Relaxed structures from a DFT study of these cases:
- an O vacancy with added F near the interface of amorphous Al2O3 on β-Ga2O3(-201)
- an O vacancy near the interface of amorphous Al2O3 on β-Ga2O3(-201)

They can include metastable forms and reference structures, such as a clean host or a free molecule. Learned potentials proposed many of the starting structures, and made any amorphous part.

A periodic cell (Al48FGa60O162, charge +1), relaxed in r2SCAN:
271
Lattice="10.5862 0 0 0.3246 10.5813 0 0 0 25.3893" pbc="T T T"
Al 0.452 9.937 0.021
Ga 5.963 8.678 0.112
Ga 3.671 6.657 0.194
Ga 9.874 2.255 0.329
Ga 7.824 0.138 0.41
Ga 1.684 4.229 0.433
O 3.369 4.855 0.818
O 5.44 6.936 0.777
O 7.593 9.076 1.041
O 0.975 2.672 1.095
O 6.206 4.008 1.136
O 0.388 5.51 1.062
O 8.383 6.128 1.142
O 4.759 9.94 1.103
O 9.585 0.466 1.182
O 3.869 1.902 1.228
O 6.64 1.418 1.261
O 2.608 7.686 1.278
O 10.483 8.489 1.31
O 1.841 10.428 1.322
O 8.824 3.365 1.423
Ga 6.458 5.873 1.99
Ga 4.333 3.749 2.061
Ga 2.075 1.594 2.223
Ga 1.039 7.174 2.224
Ga 8.69 8.018 2.168
Ga 3.215 9.265 2.152
Ga 5.074 0.774 2.394
Ga 9.386 4.938 2.442
Ga 7.254 2.891 2.453
Ga 10.841 10.105 2.624
O 4.948 5.287 3.116
O 7.131 7.339 3.145
O 2.766 3.196 3.161
O 9.901 6.701 3.238
O 3.319 0.372 3.29
O 5.487 2.514 3.31
O 7.666 4.635 3.324
O 2.071 6.026 3.42
O 4.293 8.175 3.408
O 1.489 8.828 3.406
O 0.616 1.072 3.513
O 9.262 9.434 3.465
O 6.454 10.248 3.522
O 8.289 1.763 3.599
O 10.515 3.937 3.574
Ga 3.793 6.478 3.928
Ga 5.998 8.513 3.99
Ga 9.971 2.277 4.088
Ga 1.666 4.348 4.055
Ga 7.796 0.09 4.152
Ga 3.243 0.472 5.14
Ga 9.78 6.84 5.096
Ga 5.334 2.643 5.154
Ga 7.541 4.792 5.154
Ga 1.403 8.931 5.239
O 4.924 0.938 5.712
O 7.032 3.107 5.689
O 9.253 5.183 5.709
O 0.851 7.272 5.745
O 3.101 9.387 5.733
O 3.681 6.577 5.842
O 2.124 1.703 5.943
O 1.491 4.481 5.915
O 6.396 5.953 5.929
O 8.61 7.993 5.915
O 5.896 8.692 5.88
O 7.758 0.259 6.019
O 9.811 2.35 5.985
O 4.207 3.813 5.957
O 10.792 10.143 5.997
Ga 0.525 1.208 6.741
Ga 4.853 5.357 6.937
Ga 1.914 6.18 6.917
Ga 4.131 8.301 6.919
Ga 9.251 9.459 6.926
Ga 6.31 10.456 6.94
Ga 8.001 2.109 6.953
Ga 2.679 3.246 7.022
Ga 10.269 4.187 7.003
Ga 7.047 7.455 6.953
O 6.518 1.461 7.969
O 0.903 3.023 7.965
O 8.702 3.568 7.989
O 3.116 4.978 7.984
O 0.338 5.696 7.994
O 5.299 7.097 7.967
O 2.594 7.636 7.97
O 7.534 9.215 7.969
O 4.855 9.803 7.996
O 2.292 10.216 8.137
F 9.072 0.855 8.177
O 3.722 2.129 8.233
O 5.895 4.313 8.203
O 8.079 6.409 8.209
O 10.306 8.514 8.226
O 0.842 0.513 8.425
Ga 5.392 2.659 8.8
Ga 7.566 4.758 8.825
Ga 9.753 6.848 8.806
Ga 3.486 0.427 8.879
Ga 1.438 8.72 8.873
Ga 0.76 3.095 9.827
Ga 5.145 7.287 9.838
Ga 7.317 9.4 9.832
Ga 2.955 5.185 9.851
Ga 9.172 0.944 10.095
O 2.46 3.501 10.398
O 4.646 5.62 10.426
O 6.839 7.723 10.405
O 9.019 9.813 10.409
O 5.813 0.035 10.573
O 0.234 1.495 10.579
O 7.97 2.18 10.645
O 10.17 4.29 10.606
O 1.794 6.398 10.628
O 3.972 8.484 10.605
O 3.097 0.665 10.663
O 5.256 2.804 10.658
O 7.439 4.929 10.678
O 9.642 7.024 10.665
O 1.232 9.115 10.661
Ga 1.336 0.32 11.668
Ga 6.429 1.575 11.679
Ga 3.496 2.457 11.672
Ga 8.636 3.715 11.692
Ga 5.666 4.569 11.715
Ga 0.232 5.792 11.68
Ga 7.856 6.67 11.71
Ga 2.435 7.9 11.702
Ga 10.062 8.749 11.691
Ga 4.622 10.008 11.673
O 10.664 10.325 12.622
O 4.715 1.195 12.721
O 1.979 1.84 12.673
O 6.889 3.336 12.749
O 4.099 3.992 12.666
O 6.296 6.104 12.698
O 8.502 8.2 12.67
O 2.851 9.635 12.687
O 7.505 0.468 12.809
O 1.278 4.705 12.831
O 9.089 5.446 12.771
O 0.667 7.559 12.795
O 5.671 8.931 12.83
O 9.67 2.625 12.862
O 3.445 6.866 12.947
Ga 9.188 0.939 13.38
Ga 0.792 3.034 13.399
Ga 7.35 9.382 13.43
Ga 2.936 5.176 13.47
Ga 5.139 7.296 13.483
Al 4.643 1.235 14.534
Al 2.767 9.757 14.464
Al 6.854 3.413 14.553
Al 9.107 5.522 14.603
Al 0.541 7.66 14.62
O 4.43 10.173 14.938
O 6.275 1.782 14.994
O 1.265 0.278 15.143
O 8.515 3.904 15.077
O 10.748 5.989 15.111
O 9.055 1.004 15.201
O 0.711 2.952 15.225
O 5.633 4.565 15.214
O 2.144 8.256 15.171
O 2.85 5.073 15.271
O 7.982 6.707 15.313
O 5.304 7.401 15.32
O 7.239 9.52 15.26
O 3.499 2.335 15.356
O 9.96 8.779 15.4
Al 6.407 6.102 15.94
Al 1.827 1.746 16.016
Al 7.275 0.704 16.13
Al 4.037 3.921 16.105
Al 9.611 2.763 16.223
Al 5.536 9.079 16.173
Al 10.472 10.377 16.187
Al 8.436 8.314 16.433
Al 1.329 5.17 16.451
Al 2.317 8.328 16.985
O 5.615 0.156 17.057
O 0.083 1.403 17.128
O 7.943 2.286 17.058
O 10.446 4.198 17.191
O 8.695 10.222 17.243
O 1.472 6.798 17.34
O 6.721 8.095 17.336
O 3.926 9.073 17.26
O 2.621 4.184 17.431
O 6.91 5.26 17.398
O 2.581 1.061 17.548
O 1.016 9.484 17.451
O 5.069 3.525 17.665
O 9.285 7.203 17.702
Al 4.067 0.164 17.919
Al 6.948 3.415 18.098
Al 1.054 0.452 18.29
Al 8.194 5.946 18.366
Al 3.785 4.118 18.725
Al 0.3 7.422 18.69
Al 7.769 0.537 18.832
Al 10.191 4.105 18.925
O 8.438 4.257 18.994
Al 6.603 8.271 19.114
O 6.603 1.914 19.165
O 10.679 5.749 19.556
O 2.086 7.913 19.61
O 4.346 0.446 19.667
O 4.151 5.564 19.66
O 7.46 6.808 19.721
O 4.902 8.34 19.711
O 7.521 9.632 19.712
O 9.124 0.686 19.895
O 0.443 2.87 19.857
O 10.281 8.587 19.92
O 1.149 0.176 19.956
O 3.466 2.938 20
Al 3.586 7.178 20.113
Al 5.192 2.064 20.275
Al 1.919 3.065 20.817
Al 1.214 9.105 20.843
Al 4.393 9.713 20.793
Al 10.51 1.272 20.903
Al 9.039 9.599 20.865
O 5.794 3.719 20.961
Al 5.011 5.298 21.333
Al 0.31 5.821 21.303
Al 7.969 6.49 21.391
O 1.645 4.656 21.669
O 9.226 5.236 21.839
O 4.069 6.86 21.8
O 2.895 9.423 21.765
O 8.631 8.026 21.919
O 10.585 10.235 21.924
O 5.382 1.471 21.972
O 1.556 1.82 21.953
O 0.896 7.324 21.993
O 6.391 6.234 22.075
O 5.521 9.314 22.087
O 9.481 2.204 22.237
O 8.128 10.538 22.325
Al 6.142 0.064 22.741
Al 5.591 3.134 22.749
O 4.275 4.407 22.764
Al 5.468 7.636 22.82
Al 8.878 3.732 22.887
Al 9.247 0.64 23.208
Al 2.633 4.755 23.164
O 7.18 3.696 23.478
Al 3.092 9.403 23.55
Al 1.727 1.713 23.672
Al 0.971 7.37 23.724
Al 8.614 8.291 23.664
O 6.907 7.959 23.988
O 3.041 0.523 24.099
O 2.048 3.4 24.15
O 2.179 6.126 24.215
O 9.858 7.042 24.231
O 4.254 8.149 24.19
O 1.516 8.949 24.265
O 0.226 1.024 24.362
O 5.255 2.415 24.399
O 9.738 4.132 24.409
O 9.4 9.724 24.408
O 6.186 10.493 24.501
O 8.247 1.668 24.679
Al 4.476 0.97 25.129
Al 6.809 2.874 25.119
Al 9.577 5.655 25.275

A periodic cell (Al48FGa60O162, charge +1), relaxed in r2SCAN:
271
Lattice="10.5862 0 0 0.3246 10.5813 0 0 0 25.3893" pbc="T T T"
Al 0.45 9.936 0.017
Ga 5.959 8.686 0.12
Ga 3.674 6.658 0.213
Ga 9.867 2.253 0.336
Ga 7.814 0.151 0.412
Ga 1.687 4.232 0.446
O 3.375 4.858 0.806
O 5.443 6.943 0.767
O 0.397 5.514 1.05
O 7.605 9.072 1.007
O 0.975 2.665 1.064
O 6.191 4.028 1.149
O 8.389 6.144 1.131
O 4.758 9.961 1.083
O 9.581 0.47 1.157
O 6.644 1.446 1.243
O 3.873 1.919 1.228
O 2.598 7.701 1.256
O 10.485 8.491 1.279
O 1.836 10.43 1.287
O 8.789 3.394 1.369
Ga 6.453 5.882 2.006
Ga 4.336 3.766 2.088
Ga 3.204 9.278 2.146
Ga 2.072 1.603 2.21
Ga 1.036 7.191 2.23
Ga 8.691 8.019 2.161
Ga 5.056 0.805 2.421
Ga 9.381 4.954 2.449
Ga 7.257 2.906 2.479
Ga 10.844 10.112 2.612
O 2.751 3.215 3.145
O 4.933 5.316 3.118
O 7.117 7.362 3.129
O 9.897 6.717 3.235
O 3.294 0.377 3.261
O 5.497 2.53 3.325
O 7.663 4.663 3.315
O 2.072 6.032 3.403
O 4.281 8.187 3.388
O 1.488 8.829 3.385
O 9.261 9.439 3.422
O 0.629 1.078 3.467
O 10.52 3.933 3.532
O 6.465 10.246 3.463
O 8.338 1.756 3.552
Ga 3.777 6.501 3.95
Ga 5.98 8.534 3.985
Ga 7.801 0.094 4.117
Ga 10.012 2.272 4.122
Ga 1.652 4.365 4.059
Ga 3.143 0.52 5.117
Ga 9.763 6.881 5.112
Ga 5.394 2.629 5.213
Ga 7.557 4.816 5.164
Ga 1.381 8.941 5.231
O 4.872 0.908 5.587
O 7.127 3.101 5.619
O 9.267 5.208 5.705
O 0.859 7.264 5.719
O 3.064 9.426 5.733
O 2.043 1.72 5.949
O 1.492 4.492 5.921
O 6.4 5.981 5.926
O 3.66 6.605 5.854
O 8.612 8.051 5.91
O 5.846 8.709 5.862
O 10.796 10.159 5.941
O 7.697 0.251 5.958
O 9.874 2.412 5.961
O 4.237 3.825 5.955
Ga 8.131 2.033 6.923
Ga 4.845 5.399 6.931
Ga 7.06 7.492 6.95
Ga 4.09 8.356 6.938
Ga 6.24 10.448 6.873
Ga 0.498 1.127 6.978
Ga 2.659 3.259 6.963
Ga 10.278 4.147 6.981
Ga 1.893 6.234 6.958
Ga 9.238 9.583 6.958
O 6.307 1.681 7.544
O 9.38 0.796 7.937
O 2.52 7.785 7.95
O 7.44 9.178 7.925
O 0.906 2.915 7.985
O 8.703 3.548 8.002
O 3.1 5.027 7.982
O 0.338 5.663 7.996
O 5.266 7.136 7.965
O 4.733 9.915 7.965
O 1.552 0.054 8.202
O 3.665 2.205 8.223
O 5.881 4.372 8.219
O 8.092 6.409 8.199
O 10.269 8.522 8.204
Ga 3.236 0.503 8.769
Ga 5.346 2.703 8.751
Ga 7.578 4.761 8.812
Ga 9.771 6.853 8.796
Ga 1.375 8.964 8.775
F 7.292 0.705 9.201
Ga 9.143 0.895 9.83
Ga 5.194 7.253 9.839
Ga 7.369 9.421 9.82
Ga 0.787 3.025 9.852
Ga 2.991 5.142 9.854
O 0.29 1.339 10.387
O 2.497 3.457 10.406
O 4.686 5.579 10.431
O 6.883 7.705 10.399
O 9.103 9.745 10.43
O 3.12 0.63 10.63
O 5.336 2.729 10.619
O 10.233 4.233 10.644
O 4.007 8.415 10.627
O 1.275 9.083 10.638
O 7.479 4.894 10.679
O 1.834 6.327 10.656
O 9.672 6.969 10.665
O 8.159 2.123 10.849
O 6.166 10.454 10.814
Ga 1.336 0.282 11.61
Ga 6.5 1.504 11.659
Ga 3.54 2.39 11.658
Ga 8.695 3.698 11.731
Ga 5.719 4.525 11.707
Ga 0.272 5.756 11.675
Ga 7.887 6.648 11.688
Ga 2.458 7.856 11.653
Ga 10.092 8.728 11.686
Ga 4.598 9.95 11.682
O 1.986 1.799 12.642
O 4.134 3.953 12.643
O 4.721 1.2 12.741
O 6.328 6.073 12.704
O 8.529 8.156 12.69
O 2.877 9.609 12.678
O 10.722 10.286 12.658
O 6.909 3.324 12.771
O 9.117 5.409 12.788
O 0.69 7.528 12.781
O 7.513 0.45 12.902
O 9.73 2.617 12.931
O 1.303 4.683 12.864
O 5.643 8.901 12.923
O 3.456 6.84 12.958
Ga 9.225 0.915 13.34
Ga 0.855 3.003 13.418
Ga 2.976 5.141 13.447
Ga 7.356 9.339 13.408
Ga 5.153 7.239 13.492
Al 2.8 9.738 14.441
Al 4.676 1.224 14.527
Al 6.878 3.388 14.552
Al 9.138 5.485 14.61
Al 0.57 7.633 14.591
O 6.299 1.768 15.036
O 4.454 10.168 14.975
O 8.533 3.871 15.123
O 0.19 5.969 15.123
O 1.306 0.246 15.171
O 9.094 0.987 15.199
O 5.66 4.536 15.237
O 2.172 8.236 15.154
O 0.767 2.932 15.254
O 2.886 5.043 15.261
O 8.015 6.671 15.335
O 5.323 7.361 15.341
O 7.269 9.483 15.265
O 3.535 2.313 15.372
O 10.001 8.749 15.396
Al 6.433 6.076 15.948
Al 1.876 1.722 16.024
Al 7.332 0.657 16.088
Al 4.067 3.902 16.101
Al 9.651 2.72 16.226
Al 5.577 9.045 16.168
Al 10.511 10.349 16.166
Al 1.363 5.14 16.431
Al 8.471 8.287 16.415
Al 2.357 8.296 16.948
O 5.68 0.116 17.101
O 0.114 1.363 17.14
O 7.985 2.21 17.126
O 10.482 4.173 17.198
O 8.745 10.177 17.229
O 1.528 6.769 17.344
O 6.756 8.062 17.341
O 3.957 9.044 17.265
O 2.664 4.165 17.429
O 6.931 5.24 17.415
O 1.046 9.433 17.47
O 2.62 1.032 17.559
O 5.109 3.493 17.695
O 9.325 7.193 17.706
Al 4.107 0.134 17.917
Al 6.986 3.41 18.105
Al 1.097 0.416 18.276
Al 8.217 5.948 18.369
Al 3.814 4.113 18.73
Al 0.348 7.421 18.666
Al 7.774 0.533 18.754
Al 10.219 4.112 18.925
O 8.466 4.256 19.002
Al 6.62 8.273 19.108
O 6.631 1.911 19.206
O 10.699 5.763 19.558
O 2.073 7.908 19.636
O 4.359 0.447 19.669
O 4.166 5.567 19.657
O 7.485 6.816 19.723
O 4.912 8.343 19.706
O 7.539 9.643 19.693
O 9.13 0.7 19.877
O 0.457 2.881 19.872
O 10.267 8.611 19.914
O 1.125 0.176 19.954
O 3.477 2.943 20.013
Al 3.593 7.18 20.106
Al 5.187 2.064 20.289
Al 1.932 3.085 20.832
Al 4.411 9.713 20.796
Al 10.537 1.294 20.921
Al 1.221 9.105 20.88
Al 9.005 9.614 20.894
O 5.802 3.72 20.963
Al 5.019 5.307 21.335
Al 0.318 5.828 21.306
Al 7.975 6.501 21.395
O 1.657 4.674 21.675
O 9.232 5.25 21.832
O 4.074 6.871 21.793
O 2.904 9.441 21.763
O 8.629 8.047 21.926
O 10.575 10.248 21.909
O 5.371 1.481 21.981
O 1.556 1.827 21.957
O 0.877 7.357 21.981
O 6.395 6.243 22.069
O 5.544 9.318 22.077
O 9.476 2.214 22.209
O 7.8 0.002 22.29
Al 6.143 0.079 22.746
Al 5.598 3.138 22.772
O 4.283 4.411 22.756
Al 5.471 7.646 22.826
Al 8.877 3.745 22.888
Al 9.241 0.653 23.221
Al 2.645 4.764 23.176
O 7.185 3.709 23.485
Al 3.099 9.419 23.561
Al 1.734 1.722 23.687
Al 0.973 7.38 23.726
Al 8.618 8.275 23.692
O 6.908 7.957 23.984
O 3.054 0.538 24.097
O 2.059 3.409 24.147
O 2.189 6.148 24.194
O 9.864 7.031 24.22
O 4.262 8.166 24.179
O 1.514 8.964 24.239
O 0.223 1.031 24.338
O 5.271 2.418 24.409
O 9.757 4.141 24.384
O 9.4 9.726 24.38
O 6.2 10.499 24.495
O 8.252 1.666 24.652
Al 4.489 0.97 25.151
Al 6.82 2.885 25.155
Al 9.584 5.647 25.279

A periodic cell (Al48FGa60O162, charge +1), relaxed in r2SCAN:
271
Lattice="10.5862 0 0 0.3246 10.5813 0 0 0 25.3893" pbc="T T T"
Al 0.462 9.937 0.01
Ga 5.974 8.68 0.112
Ga 3.682 6.659 0.199
Ga 9.882 2.259 0.328
Ga 7.829 0.143 0.403
Ga 1.693 4.239 0.425
O 3.379 4.859 0.82
O 5.449 6.943 0.782
O 7.604 9.079 1.035
O 0.985 2.679 1.083
O 6.212 4.021 1.146
O 0.398 5.516 1.065
O 8.392 6.134 1.148
O 4.767 9.951 1.092
O 9.592 0.47 1.17
O 3.883 1.914 1.224
O 6.655 1.431 1.258
O 2.614 7.689 1.275
O 10.49 8.489 1.297
O 1.849 10.428 1.297
O 8.824 3.382 1.407
Ga 6.463 5.879 2
Ga 4.345 3.761 2.07
Ga 3.217 9.276 2.14
Ga 2.084 1.6 2.204
Ga 1.043 7.183 2.225
Ga 8.699 8.018 2.162
Ga 5.075 0.792 2.396
Ga 7.276 2.896 2.463
Ga 9.392 4.944 2.457
Ga 10.849 10.108 2.607
O 4.948 5.306 3.126
O 7.133 7.351 3.146
O 2.775 3.201 3.166
O 9.901 6.712 3.245
O 3.315 0.381 3.268
O 5.509 2.529 3.315
O 7.674 4.639 3.341
O 2.073 6.034 3.423
O 4.287 8.192 3.407
O 1.489 8.83 3.395
O 0.643 1.067 3.483
O 9.273 9.437 3.45
O 6.459 10.256 3.497
O 8.33 1.768 3.595
O 10.526 3.934 3.568
Ga 3.787 6.498 3.93
Ga 5.994 8.53 3.973
Ga 7.804 0.095 4.122
Ga 10.022 2.261 4.115
Ga 1.667 4.356 4.051
Ga 3.165 0.53 5.112
Ga 9.758 6.889 5.107
Ga 5.372 2.659 5.165
Ga 7.562 4.789 5.179
Ga 1.372 8.963 5.228
O 4.871 0.964 5.659
O 7.077 3.096 5.72
O 9.264 5.22 5.723
O 0.844 7.292 5.742
O 3.054 9.447 5.739
O 4.236 3.848 5.948
O 1.496 4.498 5.923
O 6.412 5.974 5.931
O 3.665 6.619 5.852
O 8.613 8.061 5.934
O 5.868 8.712 5.867
O 7.68 0.261 5.973
O 2.06 1.724 5.957
O 9.883 2.393 5.976
O 10.793 10.178 5.988
Ga 6.228 10.447 6.846
Ga 8.166 2.055 6.935
Ga 4.85 5.409 6.921
Ga 1.905 6.245 6.939
Ga 7.064 7.486 6.936
Ga 4.085 8.358 6.919
Ga 0.514 1.143 6.978
Ga 2.673 3.267 6.951
Ga 10.298 4.162 6.97
Ga 9.236 9.589 6.967
O 6.436 1.623 7.766
O 4.716 9.907 7.931
O 9.268 0.794 8.004
O 0.91 2.906 7.98
O 8.735 3.583 7.997
O 3.11 5.035 7.976
O 0.369 5.66 8.003
O 5.279 7.151 7.961
O 2.529 7.788 7.956
O 7.46 9.231 7.963
O 1.537 0.077 8.223
O 3.694 2.213 8.21
O 5.895 4.392 8.22
O 8.101 6.441 8.212
O 10.266 8.534 8.223
Ga 3.245 0.509 8.737
Ga 5.326 2.766 8.797
Ga 7.597 4.778 8.805
Ga 9.803 6.845 8.788
Ga 1.382 8.969 8.77
F 6.17 0.676 9.363
Ga 0.791 3.054 9.839
Ga 2.963 5.168 9.842
Ga 5.149 7.257 9.827
Ga 7.479 9.205 9.816
Ga 9.185 0.93 9.866
O 0.306 1.367 10.393
O 2.494 3.478 10.39
O 4.656 5.592 10.428
O 6.861 7.614 10.412
O 9.077 9.807 10.413
O 3.174 0.64 10.611
O 10.217 4.251 10.614
O 1.812 6.353 10.645
O 4.001 8.446 10.624
O 1.269 9.105 10.634
O 8.031 2.114 10.67
O 5.304 2.777 10.669
O 7.474 4.881 10.677
O 9.669 6.998 10.656
O 6.304 10.371 10.835
Ga 1.337 0.295 11.618
Ga 3.532 2.432 11.657
Ga 8.689 3.669 11.659
Ga 5.689 4.557 11.711
Ga 0.261 5.769 11.681
Ga 7.899 6.615 11.727
Ga 2.444 7.865 11.658
Ga 10.102 8.736 11.682
Ga 4.548 9.973 11.703
Ga 6.508 1.622 11.791
O 1.99 1.816 12.617
O 8.519 8.187 12.645
O 10.712 10.296 12.63
O 4.746 1.181 12.719
O 4.127 3.969 12.666
O 6.323 6.075 12.708
O 2.862 9.626 12.679
O 9.73 2.591 12.831
O 6.926 3.318 12.765
O 1.309 4.688 12.838
O 9.124 5.42 12.77
O 0.69 7.544 12.786
O 5.693 8.928 12.826
O 7.543 0.461 12.873
O 3.465 6.858 12.94
Ga 9.246 0.916 13.375
Ga 0.837 3.014 13.398
Ga 7.383 9.361 13.436
Ga 2.968 5.165 13.466
Ga 5.161 7.279 13.47
Al 4.664 1.224 14.539
Al 2.781 9.75 14.459
Al 6.886 3.405 14.575
Al 9.14 5.509 14.605
Al 0.565 7.654 14.613
O 4.449 10.16 14.925
O 6.294 1.775 14.997
O 1.29 0.276 15.14
O 8.552 3.889 15.072
O 0.191 5.983 15.107
O 9.091 1.001 15.199
O 0.744 2.942 15.222
O 5.662 4.558 15.217
O 2.164 8.249 15.166
O 2.881 5.067 15.269
O 8.01 6.696 15.305
O 5.331 7.394 15.306
O 7.263 9.503 15.263
O 3.521 2.327 15.353
O 9.983 8.772 15.393
Al 6.434 6.1 15.94
Al 1.851 1.738 16.024
Al 7.302 0.695 16.127
Al 4.062 3.914 16.106
Al 9.64 2.75 16.219
Al 5.557 9.068 16.17
Al 10.496 10.37 16.187
Al 1.356 5.163 16.449
Al 8.46 8.305 16.433
O 5.634 0.145 17.048
O 7.963 2.281 17.049
Al 2.338 8.32 16.982
O 0.111 1.397 17.128
O 10.473 4.189 17.186
O 8.718 10.215 17.239
O 1.496 6.79 17.338
O 6.74 8.079 17.332
O 3.948 9.063 17.253
O 2.645 4.174 17.427
O 6.939 5.253 17.394
O 1.039 9.479 17.447
O 2.606 1.05 17.549
O 5.094 3.52 17.663
O 9.308 7.196 17.699
Al 4.091 0.153 17.921
Al 6.973 3.408 18.098
Al 1.077 0.445 18.293
Al 8.22 5.937 18.368
Al 3.808 4.112 18.725
Al 0.324 7.414 18.692
Al 7.791 0.528 18.833
Al 10.217 4.096 18.921
O 8.464 4.246 18.99
Al 6.623 8.26 19.113
O 6.624 1.906 19.161
O 10.699 5.742 19.552
O 2.103 7.906 19.606
O 4.37 0.439 19.666
O 4.172 5.559 19.655
O 7.482 6.799 19.719
O 4.92 8.335 19.707
O 7.542 9.623 19.706
O 9.148 0.681 19.888
O 0.469 2.862 19.851
O 10.3 8.58 19.918
O 1.172 0.167 19.957
O 3.488 2.931 19.997
Al 3.604 7.172 20.112
Al 5.214 2.06 20.276
Al 1.941 3.06 20.817
Al 1.232 9.098 20.846
Al 4.412 9.707 20.793
Al 10.531 1.268 20.903
Al 9.058 9.594 20.867
O 5.816 3.715 20.958
Al 5.031 5.294 21.332
Al 0.328 5.814 21.302
Al 7.987 6.487 21.393
O 1.665 4.652 21.664
O 9.244 5.232 21.835
O 4.086 6.855 21.797
O 2.913 9.416 21.763
O 8.646 8.025 21.921
O 10.601 10.232 21.92
O 5.399 1.47 21.972
O 1.573 1.816 21.951
O 0.911 7.319 21.991
O 6.408 6.233 22.072
O 5.542 9.31 22.084
O 9.497 2.204 22.231
O 8.144 10.543 22.312
Al 6.161 0.063 22.74
Al 5.611 3.132 22.753
O 4.293 4.403 22.759
Al 5.484 7.634 22.821
Al 8.894 3.73 22.889
Al 9.26 0.641 23.205
Al 2.652 4.753 23.161
O 7.196 3.702 23.482
Al 3.105 9.402 23.551
Al 1.741 1.712 23.672
Al 0.981 7.365 23.724
Al 8.626 8.285 23.668
O 6.919 7.956 23.989
O 3.058 0.523 24.095
O 2.066 3.399 24.146
O 2.191 6.122 24.212
O 9.869 7.036 24.231
O 4.267 8.148 24.186
O 1.527 8.946 24.255
O 0.239 1.024 24.354
O 5.274 2.417 24.401
O 9.758 4.134 24.406
O 9.41 9.724 24.399
O 6.207 10.496 24.498
O 8.26 1.671 24.671
Al 4.492 0.97 25.13
Al 6.823 2.881 25.131
Al 9.585 5.652 25.283
